Relaxed surfaces of Hf5Te4 (I4/m)

Miller indices refer to the conventional cell with roughly a = 10.7 Å, c = 3.8 Å. A slab's termination, or an adsorbate's site, needn't be the most stable one. Unless it was free, the lattice is the bulk crystal's, which may come from another functional.

A (110) slab with Hf3Te4 beyond the crystal's formula (8 Hf and 8 Te atoms), relaxed in r2SCAN:
16
Lattice="3.8019 0 0 1.901 7.5717 0 0 0 27.6594" pbc="T T F"
Te 1.901 6.296 7.64
Te 3.802 2.559 8.475
Hf 3.802 5.228 9.455
Hf 3.802 0.203 10.107
Hf 1.901 2.601 10.647
Te 1.901 5.233 11.677
Hf 3.802 7.291 12.515
Te 3.802 1.918 12.713
Te 3.802 5.653 14.946
Hf 3.802 0.281 15.145
Te 1.901 2.338 15.982
Hf 1.901 4.971 17.012
Hf 3.802 7.369 17.552
Hf 3.802 2.344 18.204
Te 3.802 5.013 19.184
Te 1.901 1.276 20.02

A (110) slab with Hf3Te4 beyond the crystal's formula (18 Hf and 16 Te atoms), relaxed in r2SCAN:
34
Lattice="7.6039 0 0 1.901 7.5717 0 0 0 27.6594" pbc="T T F"
Te 1.947 6.03 7.543
Te 5.667 6 7.557
Hf 5.703 0.466 7.799
Te 3.748 2.47 8.247
Te 7.651 2.495 8.269
Hf 3.794 5.132 9.568
Hf 7.614 5.1 9.577
Hf 3.834 0.031 10.072
Hf 7.575 0.048 10.069
Hf 1.919 2.493 10.481
Hf 5.689 2.492 10.456
Te 1.9 5.073 11.78
Te 5.706 5.073 11.773
Hf 3.791 7.175 12.453
Te 3.811 1.784 12.597
Te 7.598 1.808 12.568
Hf 7.618 7.154 12.567
Hf 7.589 0.418 15.093
Te 3.793 5.788 15.063
Te 7.61 5.764 15.091
Hf 3.813 0.396 15.206
Te 1.898 2.499 15.887
Te 5.704 2.498 15.879
Hf 1.915 5.079 17.203
Hf 5.685 5.078 17.179
Hf 3.77 7.541 17.587
Hf 7.633 7.524 17.591
Hf 3.81 2.44 18.092
Hf 7.594 2.471 18.082
Te 3.856 5.102 19.412
Te 7.557 5.077 19.39
Hf 1.901 7.106 19.861
Te 5.657 1.541 20.117
Te 1.937 1.571 20.102

A (110) slab (10 Hf and 8 Te atoms), relaxed in r2SCAN:
18
Lattice="3.8019 0 0 1.901 7.5717 0 0 0 27.6594" pbc="T T F"
Te 1.901 5.834 7.478
Hf 1.901 0.386 7.929
Te 3.802 2.515 8.21
Hf 3.802 5.039 9.585
Hf 1.901 7.543 10.094
Hf 1.901 2.439 10.444
Te 1.901 5.002 11.786
Hf 3.802 7.107 12.451
Te 3.802 1.742 12.58
Te 3.802 5.83 15.08
Hf 3.802 0.465 15.208
Te 1.901 2.57 15.873
Hf 1.901 5.133 17.215
Hf 1.901 0.029 17.565
Hf 3.802 2.533 18.074
Te 3.802 5.057 19.45
Hf 1.901 7.185 19.731
Te 1.901 1.737 20.182
